Relaxed structures from a DFT study of the reaction O-H* + WF6 → O-WF5* + HF (first ligand exchange) on Ge(100)-(2×1), with one OH and one H on each dimer, and every OH on the same side of the row

They can include metastable forms and reference structures, such as a clean host or a free molecule. Learned potentials proposed many of the starting structures, and made any amorphous part.

A slab (F6Ge56H24O4W), relaxed in r2SCAN+rVV10 with the first 32 atoms held:
91
Lattice="11.3135 0 0 0 11.3135 0 0 0 27.5" pbc="T T F"
H 3.679 0.85 6.012
H 9.329 0.845 6
H 4.81 1.982 6.005
H 10.466 1.981 6.005
H 0.845 3.673 6
H 6.507 3.678 6.012
H 1.98 4.81 6.005
H 7.639 4.811 6.005
H 3.673 6.502 6
H 9.335 6.507 6.012
H 4.809 7.637 6.005
H 10.467 7.639 6.005
H 0.85 9.335 6.012
H 6.502 9.33 6
H 1.982 10.467 6.005
H 7.637 10.466 6.005
Ge 2.828 0 6.94
Ge 8.485 0 6.94
Ge 0 2.828 6.94
Ge 5.657 2.828 6.94
Ge 2.828 5.657 6.94
Ge 8.485 5.657 6.94
Ge 0 8.485 6.94
Ge 5.657 8.485 6.94
Ge 1.414 1.414 8.354
Ge 7.071 1.414 8.354
Ge 4.243 4.243 8.354
Ge 9.899 4.243 8.354
Ge 1.414 7.071 8.354
Ge 7.071 7.071 8.354
Ge 4.243 9.899 8.354
Ge 9.899 9.899 8.354
Ge 11.292 0.025 9.762
Ge 2.805 2.848 9.763
Ge 8.508 2.821 9.76
Ge 0.014 5.625 9.756
Ge 5.638 5.679 9.765
Ge 2.861 8.469 9.756
Ge 8.461 8.505 9.762
Ge 5.668 11.288 9.757
Ge 4.238 1.408 11.093
Ge 7.086 4.261 11.103
Ge 9.884 7.048 11.085
Ge 1.44 9.916 11.081
Ge 9.901 1.429 11.248
Ge 7.055 9.894 11.249
Ge 1.4 4.232 11.252
Ge 4.248 7.078 11.254
Ge 5.694 2.799 12.431
Ge 0.054 8.435 12.388
Ge 2.814 0.026 12.497
Ge 8.473 5.68 12.518
Ge 8.465 0.018 12.674
Ge 11.295 2.836 12.738
Ge 2.828 5.647 12.68
Ge 5.651 8.492 12.736
Ge 9.98 9.79 13.839
Ge 4.329 4.148 13.916
Ge 7.001 1.483 14.034
Ge 1.35 7.119 14.002
Ge 4.165 9.993 14.03
Ge 1.472 1.377 14.083
Ge 9.804 4.316 14.055
Ge 7.113 7.017 14.103
Ge 0.525 10.681 15.136
Ge 9.092 7.998 15.214
Ge 5.139 0.523 15.305
Ge 3.408 2.35 15.275
Ge 7.949 3.343 15.315
Ge 6.134 5.086 15.269
Ge 10.815 6.165 15.294
Ge 2.329 8.962 15.273
F 10.971 2.147 16.588
H 5.523 0.152 16.744
H 11.19 5.842 16.747
H 2.626 8.636 16.741
H 8.291 2.97 16.762
O 8.972 8.93 16.78
O 11.025 10.868 16.84
O 3.236 3.184 16.851
O 5.558 5.514 16.906
H 10.195 10.342 16.941
H 4.858 4.901 17.176
F 1.634 0.742 17.258
H 2.785 2.655 17.524
H 8.646 8.429 17.536
W 11.293 1.173 18.155
F 9.565 0.468 18.389
F 1.293 2.289 18.914
F 10.341 2.54 18.98
F 0.44 11.282 19.467

A slab (F6Ge56H24O4W), relaxed in r2SCAN+rVV10 with the first 32 atoms held:
91
Lattice="11.3135 0 0 0 11.3135 0 0 0 27.5" pbc="T T F"
H 3.679 0.85 6.012
H 9.329 0.845 6
H 4.81 1.982 6.005
H 10.466 1.981 6.005
H 0.845 3.673 6
H 6.507 3.678 6.011
H 1.98 4.81 6.005
H 7.639 4.811 6.005
H 3.673 6.502 6
H 9.335 6.507 6.012
H 4.809 7.637 6.005
H 10.467 7.639 6.005
H 0.85 9.335 6.012
H 6.502 9.33 6
H 1.982 10.467 6.005
H 7.637 10.466 6.005
Ge 2.828 0 6.94
Ge 8.485 0 6.94
Ge 0 2.828 6.94
Ge 5.657 2.828 6.94
Ge 2.828 5.657 6.94
Ge 8.485 5.657 6.94
Ge 0 8.485 6.94
Ge 5.657 8.485 6.94
Ge 1.414 1.414 8.354
Ge 7.071 1.414 8.354
Ge 4.243 4.243 8.354
Ge 9.899 4.243 8.354
Ge 1.414 7.071 8.354
Ge 7.071 7.071 8.354
Ge 4.243 9.899 8.354
Ge 9.899 9.899 8.354
Ge 11.296 0.023 9.764
Ge 2.802 2.849 9.762
Ge 8.519 2.811 9.756
Ge 0.009 5.633 9.76
Ge 5.635 5.681 9.761
Ge 2.851 8.479 9.762
Ge 8.463 8.503 9.763
Ge 5.672 11.281 9.756
Ge 4.226 1.392 11.082
Ge 7.095 4.259 11.078
Ge 9.892 7.066 11.099
Ge 1.427 9.918 11.105
Ge 4.242 7.081 11.247
Ge 9.91 1.422 11.256
Ge 1.394 4.235 11.251
Ge 7.064 9.892 11.252
Ge 5.707 2.78 12.383
Ge 0.035 8.459 12.436
Ge 2.814 0.027 12.516
Ge 8.468 5.676 12.498
Ge 11.306 2.836 12.748
Ge 2.803 5.671 12.674
Ge 5.64 8.492 12.727
Ge 8.493 11.307 12.683
Ge 4.321 4.135 13.837
Ge 9.991 9.809 13.931
Ge 7.014 1.473 13.992
Ge 9.813 4.336 14.042
Ge 1.34 7.136 14.034
Ge 4.151 9.969 14.039
Ge 1.466 1.363 14.116
Ge 7.125 7.033 14.076
Ge 6.154 5.05 15.145
Ge 3.463 2.331 15.221
Ge 5.175 0.498 15.273
Ge 7.965 3.318 15.282
Ge 10.788 6.186 15.31
Ge 9.05 8.001 15.266
Ge 2.307 8.987 15.309
Ge 0.496 10.74 15.279
H 5.546 0.176 16.727
H 8.268 2.957 16.739
H 11.172 5.822 16.749
H 2.683 8.603 16.746
O 3.42 3.218 16.817
O 5.298 5.28 16.797
O 8.801 8.755 16.872
O 11.264 11.186 16.923
H 4.643 4.557 16.966
F 6.257 7.46 17.141
H 10.572 10.582 17.227
H 7.973 8.46 17.274
H 3.215 2.676 17.587
F 7.608 5.571 17.768
W 6.04 6.21 18.579
F 4.255 6.705 18.658
F 5.303 4.563 19.076
F 6.254 7.84 19.447
F 7.004 5.772 20.1

A slab (F6Ge56H24O4W), relaxed in r2SCAN+rVV10 with the first 32 atoms held:
91
Lattice="11.3135 0 0 0 11.3135 0 0 0 27.5" pbc="T T F"
H 3.679 0.85 6.012
H 9.329 0.845 6
H 4.81 1.982 6.005
H 10.466 1.981 6.005
H 0.845 3.673 6
H 6.507 3.678 6.012
H 1.98 4.81 6.005
H 7.639 4.811 6.005
H 3.673 6.502 6
H 9.335 6.507 6.012
H 4.809 7.637 6.005
H 10.467 7.639 6.005
H 0.85 9.335 6.012
H 6.502 9.33 6
H 1.982 10.467 6.005
H 7.637 10.466 6.005
Ge 2.828 0 6.94
Ge 8.485 0 6.94
Ge 0 2.828 6.94
Ge 5.657 2.828 6.94
Ge 2.828 5.657 6.94
Ge 8.485 5.657 6.94
Ge 0 8.485 6.94
Ge 5.657 8.485 6.94
Ge 1.414 1.414 8.354
Ge 7.071 1.414 8.354
Ge 4.243 4.243 8.354
Ge 9.899 4.243 8.354
Ge 1.414 7.071 8.354
Ge 7.071 7.071 8.354
Ge 4.243 9.899 8.354
Ge 9.899 9.899 8.354
Ge 11.289 0.022 9.759
Ge 2.809 2.849 9.763
Ge 8.501 2.809 9.759
Ge 0.019 5.639 9.762
Ge 5.635 5.679 9.761
Ge 2.852 8.463 9.755
Ge 8.464 8.506 9.764
Ge 5.679 11.294 9.762
Ge 4.251 1.419 11.095
Ge 7.067 4.243 11.093
Ge 9.902 7.076 11.101
Ge 1.424 9.904 11.079
Ge 9.884 1.406 11.247
Ge 1.412 4.244 11.249
Ge 4.243 7.075 11.251
Ge 7.069 9.897 11.256
Ge 2.845 11.301 12.449
Ge 5.668 2.824 12.473
Ge 8.485 5.652 12.463
Ge 0.022 8.492 12.456
Ge 8.47 0 12.721
Ge 11.303 2.82 12.687
Ge 2.833 5.66 12.703
Ge 5.646 8.495 12.718
Ge 1.479 1.333 13.962
Ge 6.987 1.479 14.04
Ge 4.312 4.176 14.006
Ge 9.813 4.285 14.002
Ge 7.112 6.981 14.014
Ge 1.364 7.158 14.009
Ge 9.998 9.849 14.002
Ge 4.164 9.976 14.033
Ge 9.077 7.899 15.133
Ge 3.331 2.306 15.224
Ge 10.836 6.124 15.238
Ge 5.103 0.539 15.28
Ge 7.977 3.321 15.299
Ge 6.199 5.1 15.279
Ge 2.317 9.002 15.303
Ge 0.559 10.805 15.272
F 8.099 10.493 16.216
H 8.362 2.966 16.74
H 11.135 5.821 16.715
H 2.693 8.62 16.741
H 5.39 0.229 16.751
O 0.244 0.203 16.882
O 2.903 2.873 16.873
O 5.829 5.683 16.932
O 8.786 8.3 16.959
F 6.348 9.016 16.977
H 2.297 2.259 17.306
H 5.257 5.071 17.409
H 10.932 11.015 17.424
H 8.831 7.53 17.541
W 7.677 9.874 17.956
F 7.61 0.408 18.162
F 9.455 10.222 18.465
F 6.25 10.13 19.11
F 7.919 8.478 19.174

A slab (F6Ge56H24O4W), relaxed in r2SCAN+rVV10 with the first 32 atoms held:
91
Lattice="11.3135 0 0 0 11.3135 0 0 0 27.5" pbc="T T F"
H 3.678 0.85 6.012
H 9.329 0.845 6
H 4.81 1.982 6.005
H 10.466 1.981 6.005
H 0.845 3.673 6
H 6.507 3.678 6.011
H 1.98 4.81 6.005
H 7.639 4.81 6.005
H 3.673 6.502 6
H 9.335 6.507 6.012
H 4.809 7.638 6.005
H 10.467 7.639 6.005
H 0.85 9.335 6.012
H 6.502 9.33 6
H 1.982 10.467 6.005
H 7.637 10.466 6.005
Ge 2.828 0 6.94
Ge 8.485 0 6.94
Ge 0 2.828 6.94
Ge 5.657 2.828 6.94
Ge 2.828 5.657 6.94
Ge 8.485 5.657 6.94
Ge 0 8.485 6.94
Ge 5.657 8.485 6.94
Ge 1.414 1.414 8.354
Ge 7.071 1.414 8.354
Ge 4.243 4.243 8.354
Ge 9.899 4.243 8.354
Ge 1.414 7.071 8.354
Ge 7.071 7.071 8.354
Ge 4.243 9.899 8.354
Ge 9.899 9.899 8.354
Ge 11.292 0.024 9.762
Ge 2.805 2.848 9.762
Ge 8.508 2.822 9.76
Ge 0.014 5.625 9.756
Ge 5.639 5.68 9.765
Ge 2.861 8.47 9.756
Ge 8.461 8.505 9.762
Ge 5.668 11.288 9.758
Ge 4.237 1.409 11.093
Ge 7.086 4.262 11.103
Ge 9.884 7.048 11.085
Ge 1.44 9.917 11.082
Ge 9.9 1.428 11.248
Ge 7.056 9.893 11.248
Ge 1.4 4.232 11.252
Ge 4.248 7.078 11.254
Ge 5.693 2.8 12.43
Ge 0.054 8.435 12.389
Ge 2.813 0.027 12.498
Ge 8.473 5.679 12.518
Ge 8.465 0.017 12.674
Ge 11.296 2.836 12.737
Ge 2.829 5.647 12.68
Ge 5.652 8.491 12.737
Ge 9.979 9.789 13.841
Ge 4.329 4.148 13.917
Ge 7 1.484 14.032
Ge 1.35 7.118 14.002
Ge 4.166 9.993 14.029
Ge 1.472 1.38 14.085
Ge 9.805 4.315 14.053
Ge 7.114 7.016 14.104
Ge 0.528 10.68 15.133
Ge 9.094 7.997 15.216
Ge 5.139 0.523 15.305
Ge 3.41 2.349 15.277
Ge 7.95 3.341 15.312
Ge 6.136 5.085 15.269
Ge 10.816 6.164 15.293
Ge 2.33 8.961 15.272
H 5.521 0.155 16.745
F 11.008 2.146 16.671
H 11.19 5.842 16.747
H 2.623 8.64 16.742
H 8.297 2.967 16.758
O 8.979 8.924 16.785
O 11.035 10.858 16.841
O 3.245 3.182 16.853
O 5.562 5.51 16.908
H 10.205 10.334 16.95
F 1.676 0.689 17.229
H 4.863 4.895 17.177
H 2.801 2.653 17.532
H 8.645 8.424 17.538
W 0.054 1.116 18.192
F 9.644 0.417 18.471
F 1.408 2.209 18.919
F 10.465 2.457 19.108
F 0.561 11.192 19.456

A slab (F5Ge56H23O4W), relaxed in r2SCAN+rVV10 with the first 32 atoms held:
89
Lattice="11.3135 0 0 0 11.3135 0 0 0 27.5" pbc="T T F"
H 3.679 0.85 6.012
H 9.329 0.845 6
H 4.81 1.982 6.005
H 10.466 1.981 6.005
H 0.845 3.673 6
H 6.507 3.678 6.012
H 1.98 4.81 6.005
H 7.639 4.811 6.005
H 3.673 6.502 6
H 9.335 6.507 6.012
H 4.809 7.637 6.005
H 10.467 7.639 6.005
H 0.85 9.335 6.012
H 6.502 9.33 6
H 1.982 10.467 6.005
H 7.637 10.466 6.005
Ge 2.828 0 6.94
Ge 8.485 0 6.94
Ge 0 2.828 6.94
Ge 5.657 2.828 6.94
Ge 2.828 5.657 6.94
Ge 8.485 5.657 6.94
Ge 0 8.485 6.94
Ge 5.657 8.485 6.94
Ge 1.414 1.414 8.354
Ge 7.071 1.414 8.354
Ge 4.243 4.243 8.354
Ge 9.899 4.243 8.354
Ge 1.414 7.071 8.354
Ge 7.071 7.071 8.354
Ge 4.243 9.899 8.354
Ge 9.899 9.899 8.354
Ge 11.293 0.021 9.765
Ge 2.805 2.849 9.761
Ge 8.508 2.808 9.76
Ge 0.018 5.635 9.757
Ge 5.636 5.677 9.762
Ge 2.846 8.47 9.763
Ge 8.464 8.509 9.76
Ge 5.678 11.292 9.757
Ge 4.249 1.417 11.087
Ge 7.08 4.245 11.089
Ge 9.894 7.067 11.087
Ge 1.417 9.907 11.105
Ge 1.4 4.234 11.247
Ge 4.239 7.074 11.248
Ge 9.9 1.414 11.256
Ge 7.072 9.905 11.25
Ge 5.682 2.812 12.448
Ge 2.841 0.011 12.472
Ge 8.494 5.651 12.464
Ge 0.005 8.468 12.457
Ge 8.476 0.013 12.717
Ge 11.296 2.835 12.724
Ge 2.817 5.648 12.686
Ge 5.659 8.49 12.7
Ge 1.502 1.378 14.026
Ge 7.001 1.497 14.042
Ge 4.314 4.161 13.952
Ge 9.81 4.315 14.037
Ge 7.138 7.001 13.995
Ge 1.329 7.11 14.009
Ge 9.938 9.795 13.998
Ge 4.192 9.984 14.012
Ge 0.601 10.694 15.121
Ge 6.159 5.135 15.222
Ge 5.151 0.513 15.303
Ge 3.403 2.327 15.273
Ge 7.94 3.373 15.297
Ge 10.799 6.151 15.303
Ge 9.016 7.927 15.277
Ge 2.366 8.938 15.252
F 10.966 2.322 16.468
H 5.523 0.134 16.743
H 11.183 5.784 16.741
H 2.664 8.641 16.727
H 8.255 3.073 16.762
O 3.134 3.07 16.878
O 5.713 5.716 16.86
O 8.59 8.521 16.909
O 0.169 11.157 16.863
H 5.098 5.108 17.289
F 9.057 0.706 17.387
H 8.007 7.909 17.373
H 2.571 2.554 17.471
W 10.782 1.127 17.918
F 1.162 1.694 18.504
F 10.052 2.606 18.805
F 10.634 0.096 19.433

A slab (F5Ge56H23O4W), relaxed in r2SCAN+rVV10 with the first 32 atoms held:
89
Lattice="11.3135 0 0 0 11.3135 0 0 0 27.5" pbc="T T F"
H 3.679 0.85 6.012
H 9.329 0.845 6
H 4.81 1.982 6.005
H 10.466 1.981 6.005
H 0.845 3.673 6
H 6.507 3.678 6.012
H 1.98 4.81 6.005
H 7.639 4.811 6.005
H 3.673 6.502 6
H 9.335 6.507 6.012
H 4.809 7.637 6.005
H 10.467 7.639 6.005
H 0.85 9.335 6.012
H 6.502 9.33 6
H 1.982 10.467 6.005
H 7.637 10.466 6.005
Ge 2.828 0 6.94
Ge 8.485 0 6.94
Ge 0 2.828 6.94
Ge 5.657 2.828 6.94
Ge 2.828 5.657 6.94
Ge 8.485 5.657 6.94
Ge 0 8.485 6.94
Ge 5.657 8.485 6.94
Ge 1.414 1.414 8.354
Ge 7.071 1.414 8.354
Ge 4.243 4.243 8.354
Ge 9.899 4.243 8.354
Ge 1.414 7.071 8.354
Ge 7.071 7.071 8.354
Ge 4.243 9.899 8.354
Ge 9.899 9.899 8.354
Ge 11.291 0.021 9.765
Ge 2.807 2.848 9.76
Ge 8.502 2.807 9.762
Ge 0.024 5.634 9.756
Ge 5.636 5.676 9.762
Ge 2.845 8.465 9.76
Ge 8.465 8.51 9.759
Ge 5.677 11.298 9.759
Ge 4.25 1.426 11.095
Ge 7.068 4.238 11.096
Ge 9.901 7.069 11.08
Ge 1.412 9.898 11.098
Ge 1.408 4.235 11.249
Ge 4.237 7.07 11.248
Ge 7.078 9.913 11.247
Ge 9.894 1.412 11.256
Ge 8.507 5.642 12.444
Ge 5.66 2.83 12.482
Ge 11.31 8.475 12.463
Ge 2.845 11.308 12.455
Ge 8.475 0.017 12.729
Ge 11.296 2.832 12.714
Ge 2.823 5.644 12.699
Ge 5.662 8.495 12.682
Ge 7.151 7.004 13.949
Ge 1.501 1.356 13.995
Ge 6.997 1.504 14.049
Ge 4.296 4.172 14.023
Ge 9.818 4.315 14.032
Ge 1.329 7.113 14
Ge 9.938 9.803 14.019
Ge 4.202 9.982 14.005
Ge 0.621 10.683 15.126
Ge 6.196 5.166 15.217
Ge 2.382 8.929 15.243
Ge 5.153 0.511 15.308
Ge 3.368 2.277 15.286
Ge 7.945 3.38 15.293
Ge 10.798 6.159 15.295
Ge 8.999 7.922 15.27
H 5.513 0.124 16.747
F 9.141 0.658 16.694
H 11.182 5.787 16.734
H 2.679 8.631 16.717
F 11.199 2.354 16.845
H 8.261 3.106 16.762
O 5.886 5.865 16.848
O 8.518 8.455 16.906
O 0.233 11.108 16.887
O 2.956 2.733 16.966
H 2 2.754 17.102
H 7.862 7.856 17.285
H 5.464 5.238 17.446
W 10.554 0.91 17.899
F 9.449 2.202 18.686
F 9.895 10.941 19.036
F 0.581 1.292 19.113

A slab (F5Ge56H23O4W), relaxed in r2SCAN+rVV10 with the first 32 atoms held:
89
Lattice="11.3135 0 0 0 11.3135 0 0 0 27.5" pbc="T T F"
H 3.679 0.85 6.012
H 9.329 0.845 6
H 4.81 1.982 6.005
H 10.466 1.981 6.005
H 0.845 3.673 6
H 6.507 3.678 6.012
H 1.98 4.81 6.005
H 7.639 4.811 6.005
H 3.673 6.502 6
H 9.335 6.507 6.012
H 4.809 7.637 6.005
H 10.467 7.639 6.005
H 0.85 9.335 6.012
H 6.502 9.33 6
H 1.982 10.467 6.005
H 7.637 10.466 6.005
Ge 2.828 0 6.94
Ge 8.485 0 6.94
Ge 0 2.828 6.94
Ge 5.657 2.828 6.94
Ge 2.828 5.657 6.94
Ge 8.485 5.657 6.94
Ge 0 8.485 6.94
Ge 5.657 8.485 6.94
Ge 1.414 1.414 8.354
Ge 7.071 1.414 8.354
Ge 4.243 4.243 8.354
Ge 9.899 4.243 8.354
Ge 1.414 7.071 8.354
Ge 7.071 7.071 8.354
Ge 4.243 9.899 8.354
Ge 9.899 9.899 8.354
Ge 11.293 0.021 9.765
Ge 2.804 2.849 9.76
Ge 8.511 2.81 9.758
Ge 0.011 5.638 9.759
Ge 5.637 5.678 9.762
Ge 2.849 8.471 9.763
Ge 8.464 8.507 9.762
Ge 5.679 11.285 9.755
Ge 4.248 1.409 11.077
Ge 7.085 4.249 11.088
Ge 9.884 7.064 11.098
Ge 1.417 9.906 11.104
Ge 1.396 4.236 11.243
Ge 4.244 7.078 11.249
Ge 9.901 1.418 11.255
Ge 7.074 9.901 11.254
Ge 5.692 2.798 12.425
Ge 2.839 0.014 12.472
Ge 8.475 5.658 12.487
Ge 0.008 8.465 12.456
Ge 8.48 0.015 12.713
Ge 11.292 2.841 12.726
Ge 2.817 5.65 12.675
Ge 5.665 8.488 12.713
Ge 4.327 4.155 13.904
Ge 1.504 1.388 14.029
Ge 7.005 1.498 14.036
Ge 9.801 4.316 14.045
Ge 7.121 6.997 14.045
Ge 1.334 7.109 14.009
Ge 9.94 9.794 13.99
Ge 4.193 9.988 14.011
Ge 0.605 10.697 15.11
Ge 6.122 5.111 15.248
Ge 5.155 0.517 15.299
Ge 3.421 2.342 15.251
Ge 7.932 3.373 15.307
Ge 10.806 6.151 15.306
Ge 9.015 7.922 15.288
Ge 2.37 8.939 15.25
F 10.976 2.308 16.473
H 5.524 0.144 16.74
H 11.192 5.787 16.745
H 2.661 8.646 16.727
H 8.257 3.042 16.763
O 3.182 3.135 16.842
O 5.519 5.54 16.873
O 8.422 8.382 16.91
O 0.17 11.143 16.864
H 4.831 4.914 17.142
F 9.096 0.705 17.503
H 2.663 2.617 17.473
H 9.113 8.736 17.48
W 10.85 1.133 17.939
F 1.258 1.675 18.457
F 10.172 2.62 18.849
F 10.752 0.095 19.46

A slab (F5Ge56H23O4W), relaxed in r2SCAN+rVV10 with the first 32 atoms held:
89
Lattice="11.3135 0 0 0 11.3135 0 0 0 27.5" pbc="T T F"
H 3.678 0.85 6.012
H 9.329 0.845 6
H 4.81 1.982 6.005
H 10.466 1.981 6.005
H 0.845 3.673 6
H 6.507 3.678 6.011
H 1.98 4.81 6.005
H 7.639 4.81 6.005
H 3.673 6.502 6
H 9.335 6.507 6.012
H 4.809 7.638 6.005
H 10.467 7.639 6.005
H 0.85 9.335 6.012
H 6.502 9.33 6
H 1.982 10.467 6.005
H 7.637 10.466 6.005
Ge 2.828 0 6.94
Ge 8.485 0 6.94
Ge 0 2.828 6.94
Ge 5.657 2.828 6.94
Ge 2.828 5.657 6.94
Ge 8.485 5.657 6.94
Ge 0 8.485 6.94
Ge 5.657 8.485 6.94
Ge 1.414 1.414 8.354
Ge 7.071 1.414 8.354
Ge 4.243 4.243 8.354
Ge 9.899 4.243 8.354
Ge 1.414 7.071 8.354
Ge 7.071 7.071 8.354
Ge 4.243 9.899 8.354
Ge 9.899 9.899 8.354
Ge 11.293 0.021 9.765
Ge 2.805 2.849 9.76
Ge 8.509 2.808 9.759
Ge 0.017 5.636 9.756
Ge 5.637 5.678 9.762
Ge 2.846 8.47 9.762
Ge 8.464 8.509 9.761
Ge 5.678 11.291 9.756
Ge 4.25 1.417 11.086
Ge 7.08 4.245 11.089
Ge 9.895 7.067 11.088
Ge 1.417 9.907 11.105
Ge 1.4 4.235 11.245
Ge 4.239 7.074 11.247
Ge 9.9 1.414 11.255
Ge 7.072 9.905 11.25
Ge 5.683 2.812 12.447
Ge 2.843 0.011 12.472
Ge 8.495 5.651 12.465
Ge 0.007 8.467 12.457
Ge 8.476 0.013 12.716
Ge 11.296 2.836 12.722
Ge 2.818 5.648 12.685
Ge 5.66 8.49 12.7
Ge 4.315 4.162 13.949
Ge 1.503 1.38 14.024
Ge 7.001 1.496 14.041
Ge 9.811 4.314 14.037
Ge 7.139 7.001 13.996
Ge 1.331 7.11 14.01
Ge 9.939 9.795 13.995
Ge 4.194 9.983 14.014
Ge 0.601 10.695 15.115
Ge 6.16 5.133 15.221
Ge 5.15 0.516 15.303
Ge 3.404 2.328 15.271
Ge 7.94 3.373 15.296
Ge 10.8 6.152 15.303
Ge 9.018 7.927 15.275
Ge 2.365 8.94 15.254
F 10.96 2.324 16.463
H 5.519 0.141 16.745
H 11.181 5.786 16.743
H 2.658 8.648 16.731
H 8.255 3.073 16.761
O 3.136 3.073 16.876
O 5.712 5.713 16.86
O 8.594 8.526 16.907
O 0.165 11.161 16.856
H 5.095 5.104 17.285
F 9.056 0.712 17.399
H 8.013 7.913 17.372
H 2.572 2.556 17.468
W 10.786 1.131 17.915
F 1.171 1.694 18.491
F 10.066 2.613 18.805
F 10.65 0.102 19.433

A slab (F5Ge56H23O4W), relaxed in r2SCAN+rVV10 with the first 32 atoms held:
89
Lattice="11.3135 0 0 0 11.3135 0 0 0 27.5" pbc="T T F"
H 3.678 0.85 6.012
H 9.329 0.845 6
H 4.81 1.982 6.005
H 10.466 1.981 6.005
H 0.845 3.673 6
H 6.507 3.678 6.011
H 1.98 4.81 6.005
H 7.639 4.81 6.005
H 3.673 6.502 6
H 9.335 6.507 6.012
H 4.809 7.638 6.005
H 10.467 7.639 6.005
H 0.85 9.335 6.012
H 6.502 9.33 6
H 1.982 10.467 6.005
H 7.637 10.466 6.005
Ge 2.828 0 6.94
Ge 8.485 0 6.94
Ge 0 2.828 6.94
Ge 5.657 2.828 6.94
Ge 2.828 5.657 6.94
Ge 8.485 5.657 6.94
Ge 0 8.485 6.94
Ge 5.657 8.485 6.94
Ge 1.414 1.414 8.354
Ge 7.071 1.414 8.354
Ge 4.243 4.243 8.354
Ge 9.899 4.243 8.354
Ge 1.414 7.071 8.354
Ge 7.071 7.071 8.354
Ge 4.243 9.899 8.354
Ge 9.899 9.899 8.354
Ge 11.293 0.02 9.765
Ge 2.805 2.849 9.76
Ge 8.508 2.808 9.759
Ge 0.018 5.635 9.756
Ge 5.637 5.678 9.762
Ge 2.846 8.47 9.762
Ge 8.464 8.509 9.76
Ge 5.678 11.291 9.756
Ge 4.25 1.417 11.085
Ge 7.08 4.245 11.089
Ge 9.895 7.067 11.087
Ge 1.417 9.907 11.105
Ge 1.4 4.234 11.246
Ge 4.239 7.074 11.247
Ge 7.073 9.905 11.25
Ge 9.9 1.415 11.255
Ge 5.681 2.813 12.447
Ge 2.844 0.011 12.471
Ge 8.494 5.651 12.463
Ge 0.006 8.468 12.457
Ge 8.477 0.013 12.716
Ge 11.296 2.835 12.722
Ge 2.818 5.648 12.685
Ge 5.66 8.49 12.699
Ge 1.503 1.377 14.023
Ge 7.002 1.497 14.04
Ge 4.313 4.161 13.952
Ge 9.81 4.314 14.035
Ge 7.139 7.001 13.994
Ge 1.33 7.11 14.01
Ge 9.939 9.795 13.997
Ge 4.195 9.984 14.012
Ge 0.602 10.694 15.117
Ge 6.16 5.134 15.22
Ge 5.154 0.515 15.304
Ge 3.403 2.325 15.273
Ge 7.941 3.373 15.295
Ge 10.799 6.152 15.301
Ge 9.016 7.928 15.275
Ge 2.367 8.94 15.251
F 10.949 2.32 16.465
H 5.529 0.14 16.743
H 11.177 5.787 16.742
H 2.661 8.647 16.728
H 8.254 3.071 16.76
O 3.128 3.064 16.879
O 5.714 5.717 16.858
O 8.593 8.524 16.908
O 0.17 11.159 16.859
H 5.107 5.103 17.291
F 9.049 0.684 17.362
H 8.016 7.91 17.376
H 2.558 2.549 17.467
W 10.765 1.121 17.911
F 1.133 1.706 18.511
F 10.006 2.587 18.795
F 10.619 0.085 19.423
